Relaxed crystal structures

K2Na3AuO4 (C2/m), relaxed in r2SCAN+rVV10:
{"group": "C2/m", "cell": {"a": 5.701, "b": 10.486, "c": 5.894, "beta": 112.69}, "sites": [["K", "4g", 0, 0.3175, 0], ["Na", "2a", 0, 0, 0], ["Na", "4h", 0, 0.196, 0.5], ["Au", "2d", 0, 0.5, 0.5], ["O", "8j", 0.245, 0.3646, 0.7077]]}

KAuO2 (Cmcm), relaxed in r2SCAN+rVV10:
{"group": "Cmcm", "cell": {"a": 4.003, "b": 12.041, "c": 6.004}, "sites": [["K", "4c", 0, 0.7107, 0.25], ["Au", "4c", 0, -0.0028, 0.25], ["O", "8f", 0, 0.1105, 0.0055]]}

NaAuO2 (C2/m), relaxed in r2SCAN+rVV10:
{"group": "C2/m", "cell": {"a": 6.451, "b": 3.009, "c": 6.456, "beta": 123.71}, "sites": [["Au", "2a", 0, 0, 0], ["Na", "2d", 0, 0.5, 0.5], ["O", "4i", 0.6598, 0, 0.2476]]}

NaO3 (Imm2), relaxed in r2SCAN+rVV10:
{"group": "Imm2", "cell": {"a": 3.458, "b": 5.274, "c": 5.559}, "sites": [["Na", "2a", 0, 0, 0.62], ["O", "2a", 0, 0, 0.1409], ["O", "4d", 0, 0.2114, 0.0065]]}

KAuO2 (Immm), relaxed in r2SCAN+rVV10:
{"group": "Immm", "cell": {"a": 3.982, "b": 12.099, "c": 6.001}, "sites": [["Au", "2a", 0, 0, 0], ["Au", "2c", 0, 0, 0.5], ["K", "4h", 0, 0.712, 0.5], ["O", "8l", 0, 0.1101, 0.2484]]}

KNaAu2O4 (Pmmm), relaxed in r2SCAN+rVV10:
{"group": "Pmmm", "cell": {"a": 5.984, "b": 3.578, "c": 5.936}, "sites": [["Au", "1a", 0, 0, 0], ["Au", "1b", 0.5, 0, 0], ["Na", "1c", 0, 0, 0.5], ["K", "1h", 0.5, 0.5, 0.5], ["O", "4w", 0.2514, 0, 0.2252]]}

KNaAu2O4 (P2/m), relaxed in r2SCAN+rVV10:
{"group": "P2/m", "cell": {"a": 5.972, "b": 5.931, "c": 3.563, "beta": 94.62}, "sites": [["Au", "1a", 0, 0, 0], ["Au", "1d", 0.5, 0, 0], ["Na", "1b", 0, 0.5, 0], ["K", "1h", 0.5, 0.5, 0.5], ["O", "4o", 0.2495, 0.2249, -0.0387]]}

KNaO (P4/nmm), relaxed in r2SCAN+rVV10:
{"group": "P4/nmm", "origin": 2, "cell": {"a": 3.939, "c": 6.152}, "sites": [["Na", "2a", 0.75, 0.25, 0], ["K", "2c", 0.25, 0.25, 0.6354], ["O", "2c", 0.25, 0.25, 0.2071]]}

KAuO2 (C2/m), relaxed in r2SCAN+rVV10:
{"group": "C2/m", "cell": {"a": 7.416, "b": 3.06, "c": 6.823, "beta": 123.38}, "sites": [["Au", "2a", 0, 0, 0], ["K", "2d", 0, 0.5, 0.5], ["O", "4i", 0.6542, 0, 0.223]]}

KNaAu2O4 (C2/m), relaxed in r2SCAN+rVV10:
{"group": "C2/m", "cell": {"a": 6.847, "b": 3.038, "c": 11.178, "beta": 92.57}, "sites": [["Na", "2b", 0, 0.5, 0], ["K", "2c", 0, 0, 0.5], ["Au", "4i", 0.7485, 0, 0.2335], ["O", "4i", 0.2111, 0, 0.1162], ["O", "4i", 0.2878, 0, 0.3499]]}

KNaAu2O4 (P-1), relaxed in r2SCAN+rVV10:
{"group": "P-1", "cell": {"a": 3.013, "b": 3.434, "c": 11.28, "alpha": 89.03, "beta": 96.87, "gamma": 95.34}, "sites": [["Na", "1a", 0, 0, 0], ["K", "1b", 0, 0, 0.5], ["Au", "2i", 0.8874, 0.5126, 0.2384], ["O", "2i", 0.337, 0.5272, 0.1196], ["O", "2i", 0.4386, 0.4995, 0.3573]]}

KNaAu2O4 (Amm2), relaxed in r2SCAN+rVV10:
{"group": "Amm2", "cell": {"a": 3.417, "b": 3.009, "c": 22.415}, "sites": [["K", "2a", 0, 0, 0], ["Na", "2a", 0, 0, 0.2455], ["Au", "2b", 0.5, 0, 0.1321], ["Au", "2b", 0.5, 0, 0.8713], ["O", "2b", 0.5, 0, 0.5728], ["O", "2b", 0.5, 0, 0.4311], ["O", "2b", 0.5, 0, 0.6923], ["O", "2b", 0.5, 0, 0.3125]]}

KNaAu2O4 (P2/m), relaxed in r2SCAN+rVV10:
{"group": "P2/m", "cell": {"a": 6.988, "b": 3.036, "c": 6.617, "beta": 123.75}, "sites": [["Au", "1a", 0, 0, 0], ["Au", "1e", 0.5, 0.5, 0], ["Na", "1f", 0, 0.5, 0.5], ["K", "1g", 0.5, 0, 0.5], ["O", "2n", 0.1297, 0.5, 0.239], ["O", "2m", 0.6772, 0, 0.2303]]}
